Relaxed structures from a DFT study of C on Si's site next to a vacancy of Si in SiGe (F-43m)

They can include metastable forms and reference structures, such as a clean host or a free molecule. Learned potentials proposed many of the starting structures, and made any amorphous part.

A periodic cell (1 C, 108 Ge and 106 Si atoms, charge +1, net moment 1 μB), relaxed in HSE06:
215
Lattice="-0.0001 0 -16.6403 16.6402 0 0.0001 0 -16.6402 0" pbc="T T T"
Ge 2.764 -13.859 -16.631
Ge 13.855 -13.857 -16.636
Ge 2.773 -8.323 -16.633
Ge 0.012 -5.56 -16.629
Ge 8.321 -2.774 -16.633
Ge 13.858 -2.765 -16.631
Ge 5.559 -0.014 -16.629
Si 4.155 -1.461 -15.35
Si 1.379 -15.307 -15.32
Si 12.478 -15.255 -15.259
Si 9.703 -12.481 -15.256
Si 15.254 -12.479 -15.259
Si 1.386 -9.708 -15.25
Si 6.93 -9.703 -15.257
Si 12.479 -9.705 -15.256
Si 4.159 -6.881 -15.316
Si 9.702 -6.931 -15.257
Si 1.459 -4.156 -15.35
Si 6.88 -4.16 -15.316
Si 9.707 -1.387 -15.25
Si 15.305 -1.381 -15.32
Si 6.936 -15.255 -15.248
Si 4.16 -12.478 -15.249
Si 15.253 -6.937 -15.248
Si 12.476 -4.161 -15.249
Ge -0.001 -13.894 -13.9
Ge 5.542 -13.873 -13.87
Ge 11.091 -13.868 -13.866
Ge 2.772 -11.092 -13.866
Ge 8.315 -11.094 -13.867
Ge 13.866 -11.092 -13.866
Ge 0.001 -8.321 -13.864
Ge 5.545 -8.285 -13.904
Ge 11.092 -8.317 -13.867
Ge 2.781 -5.545 -13.885
Ge 8.284 -5.546 -13.904
Ge 13.871 -5.544 -13.87
Ge 0.056 -2.769 -13.94
Ge 5.544 -2.783 -13.885
Ge 11.091 -2.773 -13.865
Ge 2.768 -0.057 -13.94
Ge 8.32 -0.003 -13.864
Ge 13.893 0 -13.9
Si 4.149 -15.288 -12.523
Si 9.704 -15.256 -12.477
Si 15.258 -15.259 -12.491
Si 1.388 -12.496 -12.496
Si 6.928 -12.484 -12.48
Si 12.479 -12.481 -12.481
Si 4.16 -9.687 -12.499
Si 9.706 -9.707 -12.481
Si 15.254 -9.705 -12.477
Si 1.388 -6.929 -12.487
Si 6.93 -6.931 -12.487
Si 12.482 -6.929 -12.48
Si 4.16 -4.161 -12.491
Si 9.685 -4.161 -12.499
Si 15.286 -4.15 -12.523
Si 1.394 -1.395 -12.502
Si 6.927 -1.39 -12.487
Si 12.495 -1.389 -12.496
Ge 2.773 -13.888 -11.114
Ge 8.313 -13.871 -11.089
Ge 13.868 -13.869 -11.098
Ge 0.002 -11.099 -11.097
Ge 5.541 -11.088 -11.101
Ge 11.092 -11.093 -11.093
Ge 2.776 -8.316 -11.095
Ge 8.318 -8.319 -11.096
Ge 13.869 -8.314 -11.089
Ge 0.006 -5.536 -11.106
Ge 5.545 -5.546 -11.096
Ge 11.087 -5.542 -11.1
Ge 2.775 -2.776 -11.103
Ge 8.315 -2.777 -11.095
Ge 13.886 -2.775 -11.114
Ge 0.006 -0.008 -11.108
Ge 5.535 -0.008 -11.106
Ge 11.098 -0.003 -11.097
Si 1.386 -15.259 -9.713
Si 6.918 -15.263 -9.708
Si 12.478 -15.254 -9.709
Si 4.153 -12.49 -9.709
Si 9.702 -12.482 -9.707
Si 15.253 -12.479 -9.709
Si 1.388 -9.705 -9.7
Si 6.93 -9.709 -9.707
Si 12.48 -9.704 -9.707
Si 4.16 -6.932 -9.704
Si 9.707 -6.931 -9.707
Si 15.262 -6.92 -9.708
Si 1.391 -4.158 -9.71
Si 6.931 -4.161 -9.704
Si 12.489 -4.155 -9.708
Si 4.157 -1.392 -9.71
Si 9.703 -1.39 -9.7
Si 15.258 -1.388 -9.713
Ge 0 -13.868 -8.325
Ge 5.535 -13.886 -8.305
Ge 11.088 -13.868 -8.321
Ge 2.776 -11.093 -8.304
Ge 8.316 -11.097 -8.318
Ge 13.867 -11.089 -8.321
Ge 0.006 -8.299 -8.308
Ge 5.546 -8.322 -8.318
Ge 11.096 -8.317 -8.318
Ge 2.775 -5.541 -8.316
Ge 8.321 -5.547 -8.317
Ge 13.885 -5.536 -8.305
Ge 0.005 -2.771 -8.321
Ge 5.54 -2.777 -8.316
Ge 11.092 -2.777 -8.304
Ge 2.77 -0.007 -8.321
Ge 8.297 -0.007 -8.308
Ge 13.866 -0.002 -8.325
Si 4.147 -15.29 -6.899
Si 9.694 -15.257 -6.936
Si 15.244 -15.245 -6.941
Si 1.379 -12.489 -6.921
Si 6.924 -12.488 -6.931
Si 12.475 -12.476 -6.936
Si 4.156 -9.688 -6.91
Si 9.707 -9.708 -6.933
Si 15.255 -9.695 -6.936
Si 1.399 -6.908 -6.904
Si 6.938 -6.939 -6.934
Si 12.487 -6.925 -6.931
Si 4.165 -4.166 -6.925
Si 9.687 -4.158 -6.91
Si 15.288 -4.149 -6.899
Si 1.384 -1.385 -6.931
Si 6.907 -1.401 -6.904
Si 12.488 -1.38 -6.921
Ge 16.631 -16.632 -5.559
Ge 2.774 -13.884 -5.525
Ge 8.306 -13.876 -5.541
Ge 13.859 -13.86 -5.549
Ge 0.001 -11.079 -5.548
Ge 5.542 -11.098 -5.544
Ge 11.091 -11.092 -5.543
Ge 2.78 -8.28 -5.503
Ge 8.323 -8.324 -5.545
Ge 13.875 -8.307 -5.541
Ge 5.555 -5.556 -5.545
Ge 0.043 -5.509 -5.469
Ge 11.097 -5.543 -5.544
Ge 2.772 -2.773 -5.547
Ge 8.278 -2.782 -5.503
Ge 13.883 -2.775 -5.525
Ge 5.507 -0.045 -5.47
Ge 11.078 -0.002 -5.548
Si 12.46 -15.246 -4.17
Si 9.697 -12.484 -4.157
Si 15.244 -12.461 -4.17
Si 1.392 -9.696 -4.156
Si 6.933 -9.714 -4.161
Si 12.482 -9.698 -4.157
Si 9.712 -6.934 -4.161
Si 9.695 -1.393 -4.156
Si 1.344 -15.268 -4.131
Si 6.919 -15.275 -4.144
Si 4.15 -12.484 -4.149
Si 4.18 -6.883 -4.103
Si 15.273 -6.92 -4.144
Si 6.882 -4.181 -4.103
Si 12.483 -4.151 -4.149
Si 15.268 -1.345 -4.13
Si 1.492 -4.11 -4.038
Si 4.109 -1.494 -4.038
Ge 13.841 -16.618 -2.775
Ge 5.52 -13.893 -2.775
Ge 11.073 -13.876 -2.77
Ge 16.617 -13.842 -2.775
Ge 2.771 -11.087 -2.768
Ge 8.308 -11.101 -2.771
Ge 13.874 -11.074 -2.77
Ge 0.049 -8.277 -2.765
Ge 5.555 -8.325 -2.775
Ge 11.1 -8.31 -2.771
Ge 8.324 -5.556 -2.775
Ge 13.891 -5.521 -2.774
Ge 11.086 -2.772 -2.768
Ge 8.275 -0.051 -2.765
Ge 0.026 -2.714 -2.727
Ge 2.712 -0.027 -2.728
Ge 2.982 -5.392 -2.586
Ge 5.391 -2.983 -2.586
Si 9.678 -15.28 -1.387
Si 15.242 -15.243 -1.403
Si 1.383 -12.476 -1.388
Si 6.916 -12.496 -1.377
Si 12.469 -12.47 -1.394
Si 4.161 -9.702 -1.386
Si 9.685 -9.686 -1.385
Si 15.279 -9.679 -1.387
Si 1.458 -6.875 -1.374
Si 6.892 -6.893 -1.399
Si 12.494 -6.917 -1.377
C 4.213 -4.214 -1.392
Si 9.701 -4.162 -1.386
Si 6.873 -1.46 -1.374
Si 12.475 -1.384 -1.388
Si 4.128 -15.288 -1.342
Si 15.286 -4.129 -1.342
Ge 3.003 -3.005 -0.251
Ge 5.404 -5.406 -0.168
Ge 0.05 -0.051 -0.167
Ge 8.316 -13.873 0.001
Ge 0.001 -11.088 0
Ge 5.541 -11.093 0.001
Ge 11.079 -11.081 -0.001
Ge 8.287 -8.289 0.001
Ge 13.872 -8.317 0.001
Ge 11.092 -5.542 0.001
Ge 11.087 -0.002 0

The perfect supercell (108 Ge and 108 Si atoms), relaxed in HISS:
216
Lattice="-0.0001 0 -16.6403 16.6402 0 0.0001 0 -16.6402 0" pbc="T T T"
Si 1.387 -15.254 -15.254
Si 6.933 -15.254 -15.254
Si 12.48 -15.254 -15.254
Si 4.16 -12.48 -15.254
Si 9.707 -12.48 -15.254
Si 15.253 -12.48 -15.254
Si 1.387 -9.707 -15.254
Si 6.933 -9.707 -15.254
Si 12.48 -9.707 -15.254
Si 4.16 -6.933 -15.254
Si 9.707 -6.933 -15.254
Si 15.253 -6.933 -15.254
Si 1.387 -4.16 -15.254
Si 6.933 -4.16 -15.254
Si 12.48 -4.16 -15.254
Si 4.16 -1.387 -15.254
Si 9.707 -1.387 -15.254
Si 15.253 -1.387 -15.254
Ge 0 -13.867 -13.867
Ge 5.547 -13.867 -13.867
Ge 11.093 -13.867 -13.867
Ge 2.773 -11.093 -13.867
Ge 8.32 -11.093 -13.867
Ge 13.867 -11.093 -13.867
Ge 0 -8.32 -13.867
Ge 5.547 -8.32 -13.867
Ge 11.093 -8.32 -13.867
Ge 2.773 -5.547 -13.867
Ge 8.32 -5.547 -13.867
Ge 13.867 -5.547 -13.867
Ge 0 -2.773 -13.867
Ge 5.547 -2.773 -13.867
Ge 11.093 -2.773 -13.867
Ge 2.773 0 -13.867
Ge 8.32 0 -13.867
Ge 13.867 0 -13.867
Si 4.16 -15.254 -12.48
Si 9.707 -15.254 -12.48
Si 15.253 -15.254 -12.48
Si 1.387 -12.48 -12.48
Si 6.933 -12.48 -12.48
Si 12.48 -12.48 -12.48
Si 4.16 -9.707 -12.48
Si 9.707 -9.707 -12.48
Si 15.253 -9.707 -12.48
Si 1.387 -6.933 -12.48
Si 6.933 -6.933 -12.48
Si 12.48 -6.933 -12.48
Si 4.16 -4.16 -12.48
Si 9.707 -4.16 -12.48
Si 15.253 -4.16 -12.48
Si 1.387 -1.387 -12.48
Si 6.933 -1.387 -12.48
Si 12.48 -1.387 -12.48
Ge 2.773 -13.867 -11.094
Ge 8.32 -13.867 -11.093
Ge 13.867 -13.867 -11.093
Ge 0 -11.093 -11.094
Ge 5.547 -11.093 -11.094
Ge 11.093 -11.093 -11.093
Ge 2.773 -8.32 -11.094
Ge 8.32 -8.32 -11.093
Ge 13.867 -8.32 -11.093
Ge 0 -5.547 -11.094
Ge 5.547 -5.547 -11.094
Ge 11.093 -5.547 -11.093
Ge 2.773 -2.773 -11.094
Ge 8.32 -2.773 -11.093
Ge 13.867 -2.773 -11.093
Ge 0 0 -11.094
Ge 5.547 0 -11.094
Ge 11.093 0 -11.093
Si 1.387 -15.254 -9.707
Si 6.933 -15.254 -9.707
Si 12.48 -15.254 -9.707
Si 4.16 -12.48 -9.707
Si 9.707 -12.48 -9.707
Si 15.253 -12.48 -9.707
Si 1.387 -9.707 -9.707
Si 6.933 -9.707 -9.707
Si 12.48 -9.707 -9.707
Si 4.16 -6.933 -9.707
Si 9.707 -6.933 -9.707
Si 15.253 -6.933 -9.707
Si 1.387 -4.16 -9.707
Si 6.933 -4.16 -9.707
Si 12.48 -4.16 -9.707
Si 4.16 -1.387 -9.707
Si 9.707 -1.387 -9.707
Si 15.253 -1.387 -9.707
Ge 0 -13.867 -8.32
Ge 5.547 -13.867 -8.32
Ge 11.093 -13.867 -8.32
Ge 2.773 -11.093 -8.32
Ge 8.32 -11.093 -8.32
Ge 13.867 -11.093 -8.32
Ge 0 -8.32 -8.32
Ge 5.547 -8.32 -8.32
Ge 11.093 -8.32 -8.32
Ge 2.773 -5.547 -8.32
Ge 8.32 -5.547 -8.32
Ge 13.867 -5.547 -8.32
Ge 0 -2.773 -8.32
Ge 5.547 -2.773 -8.32
Ge 11.093 -2.773 -8.32
Ge 2.773 0 -8.32
Ge 8.32 0 -8.32
Ge 13.867 0 -8.32
Si 4.16 -15.254 -6.933
Si 9.707 -15.254 -6.933
Si 15.254 -15.254 -6.933
Si 1.387 -12.48 -6.933
Si 6.933 -12.48 -6.933
Si 12.48 -12.48 -6.933
Si 4.16 -9.707 -6.933
Si 9.707 -9.707 -6.933
Si 15.254 -9.707 -6.933
Si 1.387 -6.933 -6.933
Si 6.933 -6.933 -6.933
Si 12.48 -6.933 -6.933
Si 4.16 -4.16 -6.933
Si 9.707 -4.16 -6.933
Si 15.254 -4.16 -6.933
Si 1.387 -1.387 -6.933
Si 6.933 -1.387 -6.933
Si 12.48 -1.387 -6.933
Ge 2.773 -13.867 -5.547
Ge 8.32 -13.867 -5.547
Ge 13.867 -13.867 -5.547
Ge 0 -11.093 -5.547
Ge 5.547 -11.093 -5.547
Ge 11.093 -11.093 -5.547
Ge 2.773 -8.32 -5.547
Ge 8.32 -8.32 -5.547
Ge 13.867 -8.32 -5.547
Ge 0 -5.547 -5.547
Ge 5.547 -5.547 -5.547
Ge 11.093 -5.547 -5.547
Ge 2.773 -2.773 -5.547
Ge 8.32 -2.773 -5.547
Ge 13.867 -2.773 -5.547
Ge 0 0 -5.547
Ge 5.547 0 -5.547
Ge 11.093 0 -5.547
Si 1.387 -15.254 -4.16
Si 6.933 -15.254 -4.16
Si 12.48 -15.254 -4.16
Si 4.16 -12.48 -4.16
Si 9.707 -12.48 -4.16
Si 15.254 -12.48 -4.16
Si 1.387 -9.707 -4.16
Si 6.933 -9.707 -4.16
Si 12.48 -9.707 -4.16
Si 4.16 -6.933 -4.16
Si 9.707 -6.933 -4.16
Si 15.254 -6.933 -4.16
Si 1.387 -4.16 -4.16
Si 6.933 -4.16 -4.16
Si 12.48 -4.16 -4.16
Si 4.16 -1.387 -4.16
Si 9.707 -1.387 -4.16
Si 15.254 -1.387 -4.16
Ge 0 -13.867 -2.773
Ge 5.547 -13.867 -2.773
Ge 11.093 -13.867 -2.773
Ge 2.773 -11.093 -2.773
Ge 8.32 -11.093 -2.773
Ge 13.867 -11.093 -2.773
Ge 0 -8.32 -2.773
Ge 5.547 -8.32 -2.773
Ge 11.093 -8.32 -2.773
Ge 2.773 -5.547 -2.773
Ge 8.32 -5.547 -2.773
Ge 13.867 -5.547 -2.773
Ge 0 -2.773 -2.773
Ge 5.547 -2.773 -2.773
Ge 11.093 -2.773 -2.773
Ge 2.773 0 -2.773
Ge 8.32 0 -2.773
Ge 13.867 0 -2.773
Si 4.16 -15.254 -1.387
Si 9.707 -15.254 -1.387
Si 15.254 -15.254 -1.387
Si 1.387 -12.48 -1.387
Si 6.933 -12.48 -1.387
Si 12.48 -12.48 -1.387
Si 4.16 -9.707 -1.387
Si 9.707 -9.707 -1.387
Si 15.254 -9.707 -1.387
Si 1.387 -6.933 -1.387
Si 6.933 -6.933 -1.387
Si 12.48 -6.933 -1.387
Si 4.16 -4.16 -1.387
Si 9.707 -4.16 -1.387
Si 15.254 -4.16 -1.387
Si 1.387 -1.387 -1.387
Si 6.933 -1.387 -1.387
Si 12.48 -1.387 -1.387
Ge 2.773 -13.867 0
Ge 8.32 -13.867 0
Ge 13.867 -13.867 0
Ge 0 -11.093 0
Ge 5.547 -11.093 0
Ge 11.093 -11.093 0
Ge 2.773 -8.32 0
Ge 8.32 -8.32 0
Ge 13.867 -8.32 0
Ge 0 -5.547 0
Ge 5.547 -5.547 0
Ge 11.093 -5.547 0
Ge 2.773 -2.773 0
Ge 8.32 -2.773 0
Ge 13.867 -2.773 0
Ge 0 0 0
Ge 5.547 0 0
Ge 11.093 0 0

A periodic cell (1 C, 108 Ge and 106 Si atoms), relaxed in HSE06:
215
Lattice="-0.0001 0 -16.6403 16.6402 0 0.0001 0 -16.6402 0" pbc="T T T"
Ge 5.551 -16.581 -16.613
Ge 2.773 -13.857 -16.637
Ge 2.755 -8.38 -16.615
Si 1.498 -4.078 -15.451
Si 6.76 -4.196 -15.433
Si 1.391 -15.3 -15.319
Si 12.48 -15.276 -15.265
Si 9.72 -12.476 -15.256
Si 15.241 -12.496 -15.258
Si 6.936 -9.721 -15.256
Si 12.485 -9.692 -15.26
Si 4.154 -6.954 -15.303
Si 9.691 -6.928 -15.27
Si 15.269 -6.919 -15.259
Si 12.479 -4.159 -15.26
Si 9.677 -1.406 -15.267
Si 15.332 -1.392 -15.339
Si 4.095 -1.346 -15.344
Si 6.945 -15.22 -15.236
Si 4.16 -12.479 -15.247
Si 1.367 -9.745 -15.237
Ge 2.788 -5.504 -13.962
Ge 8.227 -5.536 -13.965
Ge 5.481 -2.778 -13.969
Ge 2.769 -16.622 -13.879
Ge 5.548 -13.852 -13.852
Ge 11.1 -13.878 -13.873
Ge 16.636 -13.906 -13.906
Ge 2.768 -11.109 -13.854
Ge 8.328 -11.097 -13.862
Ge 13.866 -11.09 -13.872
Ge 0.001 -8.317 -13.873
Ge 5.546 -8.323 -13.886
Ge 11.088 -8.307 -13.872
Ge 13.874 -5.541 -13.874
Ge 0.067 -2.778 -13.949
Ge 11.081 -2.778 -13.881
Ge 8.313 -0.004 -13.874
Ge 13.913 -0.017 -13.918
Si 4.162 -15.252 -12.481
Si 9.707 -15.262 -12.484
Si 15.254 -15.266 -12.492
Si 1.381 -12.513 -12.492
Si 6.936 -12.472 -12.466
Si 12.48 -12.481 -12.485
Si 4.153 -9.701 -12.487
Si 9.708 -9.698 -12.481
Si 15.255 -9.702 -12.481
Si 1.396 -6.894 -12.533
Si 6.921 -6.927 -12.503
Si 12.483 -6.924 -12.483
Si 4.151 -4.154 -12.519
Si 9.658 -4.166 -12.533
Si 15.291 -4.151 -12.523
Si 1.395 -1.389 -12.506
Si 6.898 -1.41 -12.539
Si 12.5 -1.394 -12.513
Ge 2.77 -13.877 -11.086
Ge 8.319 -13.877 -11.091
Ge 13.87 -13.871 -11.102
Ge 0.004 -11.096 -11.101
Ge 5.544 -11.08 -11.088
Ge 11.094 -11.093 -11.097
Ge 2.772 -8.292 -11.117
Ge 8.317 -8.305 -11.102
Ge 13.869 -8.313 -11.09
Ge 0.011 -5.537 -11.112
Ge 5.537 -5.536 -11.114
Ge 11.074 -5.538 -11.113
Ge 2.773 -2.777 -11.111
Ge 8.298 -2.776 -11.122
Ge 13.881 -2.776 -11.113
Ge 0 -0.014 -11.104
Ge 5.54 -0.022 -11.114
Ge 11.105 -0.009 -11.107
Si 1.385 -15.272 -9.704
Si 6.927 -15.278 -9.716
Si 12.48 -15.257 -9.712
Si 4.156 -12.477 -9.705
Si 9.705 -12.481 -9.71
Si 15.256 -12.48 -9.711
Si 1.39 -9.687 -9.711
Si 6.931 -9.689 -9.705
Si 12.482 -9.704 -9.709
Si 4.157 -6.92 -9.712
Si 9.704 -6.923 -9.706
Si 15.264 -6.919 -9.709
Si 1.391 -4.156 -9.71
Si 6.926 -4.158 -9.713
Si 12.481 -4.157 -9.703
Si 4.156 -1.397 -9.711
Si 9.701 -1.397 -9.715
Si 15.255 -1.394 -9.706
Ge -0.001 -13.872 -8.324
Ge 5.541 -13.882 -8.33
Ge 11.091 -13.869 -8.323
Ge 2.77 -11.088 -8.312
Ge 8.32 -11.088 -8.327
Ge 13.87 -11.089 -8.321
Ge 0.01 -8.29 -8.301
Ge 5.543 -8.302 -8.313
Ge 11.099 -8.312 -8.323
Ge 2.777 -5.536 -8.312
Ge 8.313 -5.539 -8.314
Ge 13.897 -5.533 -8.295
Ge 0.008 -2.775 -8.31
Ge 5.539 -2.779 -8.314
Ge 11.082 -2.775 -8.292
Ge 2.771 -0.019 -8.311
Ge 8.305 -0.019 -8.308
Ge 13.863 -0.005 -8.322
Si 6.935 -12.493 -6.952
Si 4.146 -15.257 -6.93
Si 9.705 -15.266 -6.937
Si 15.247 -15.253 -6.938
Si 1.383 -12.493 -6.923
Si 12.479 -12.478 -6.936
Si 4.164 -9.699 -6.925
Si 9.71 -9.702 -6.938
Si 15.256 -9.692 -6.934
Si 1.404 -6.898 -6.887
Si 6.93 -6.919 -6.915
Si 12.484 -6.92 -6.931
Si 4.162 -4.16 -6.913
Si 9.661 -4.15 -6.887
Si 15.313 -4.159 -6.872
Si 1.387 -1.401 -6.907
Si 6.895 -1.391 -6.897
Si 12.503 -1.396 -6.908
Ge 8.322 -13.87 -5.553
Ge 5.547 -11.116 -5.563
Ge 16.634 -11.091 -5.552
Ge 5.505 -16.631 -5.505
Ge 16.633 -16.633 -5.548
Ge 2.763 -13.894 -5.522
Ge 13.858 -13.87 -5.549
Ge 11.099 -11.084 -5.546
Ge 2.774 -8.317 -5.523
Ge 8.322 -8.321 -5.547
Ge 13.883 -8.295 -5.539
Ge 5.535 -5.545 -5.508
Ge 11.091 -5.536 -5.539
Ge 2.792 -2.776 -5.508
Ge 8.229 -2.781 -5.461
Ge 13.919 -2.771 -5.499
Ge 11.084 -0.015 -5.543
Ge 0.106 -5.49 -5.407
Si 12.481 -15.27 -4.161
Si 6.921 -15.246 -4.161
Si 4.154 -12.489 -4.165
Si 9.72 -12.492 -4.164
Si 15.236 -12.465 -4.167
Si 6.954 -9.752 -4.184
Si 1.387 -9.715 -4.158
Si 12.48 -9.682 -4.158
Si 9.687 -6.913 -4.157
Si 12.49 -4.152 -4.152
Si 1.352 -15.272 -4.121
Si 4.188 -6.958 -4.116
Si 15.284 -6.91 -4.139
Si 9.683 -1.394 -4.145
Si 15.335 -1.387 -4.098
Si 4.075 -1.349 -4.084
Si 6.773 -4.134 -4.008
Si 1.579 -4.11 -3.924
Ge 5.504 -13.9 -2.773
Ge 11.098 -13.884 -2.774
Ge 16.616 -13.849 -2.783
Ge 2.77 -11.106 -2.774
Ge 8.326 -11.122 -2.776
Ge 13.863 -11.077 -2.774
Ge 5.578 -8.387 -2.797
Ge 0.027 -8.312 -2.771
Ge 11.096 -8.288 -2.771
Ge 8.274 -5.545 -2.762
Ge 13.923 -5.49 -2.765
Ge 11.085 -2.778 -2.77
Ge 8.289 -0.003 -2.775
Ge 13.878 -0.01 -2.776
Ge 5.275 -2.736 -2.556
Ge 0.22 -2.577 -2.587
Ge 2.57 -0.104 -2.629
Ge 3.054 -5.563 -2.504
Si 4.095 -15.295 -1.379
Si 9.695 -15.265 -1.384
Si 15.308 -15.306 -1.403
Si 1.377 -12.485 -1.389
Si 6.916 -12.506 -1.39
Si 12.504 -12.504 -1.389
Si 4.16 -9.726 -1.389
Si 9.715 -9.713 -1.396
Si 15.263 -9.696 -1.382
Si 6.906 -6.971 -1.402
Si 1.434 -6.945 -1.356
Si 12.506 -6.895 -1.39
Si 9.682 -4.16 -1.392
Si 15.343 -4.085 -1.379
Si 6.871 -1.367 -1.368
Si 12.485 -1.396 -1.39
C 1.391 -1.315 -1.42
Ge 2.743 -2.508 -0.392
Ge 5.287 -5.583 -0.29
Ge 0.183 -0.15 -0.187
Ge 8.328 -13.859 0.001
Ge 13.896 -13.916 -0.007
Ge 5.547 -11.106 -0.001
Ge 11.114 -11.099 -0.005
Ge 16.626 -11.109 0
Ge 8.315 -8.335 -0.001
Ge 13.876 -8.301 -0.005
Ge 0.031 -5.539 -0.011
Ge 11.086 -5.537 -0.008
Ge 8.266 -2.781 -0.024
Ge 13.878 -2.779 -0.003
Ge 11.081 -0.022 -0.008
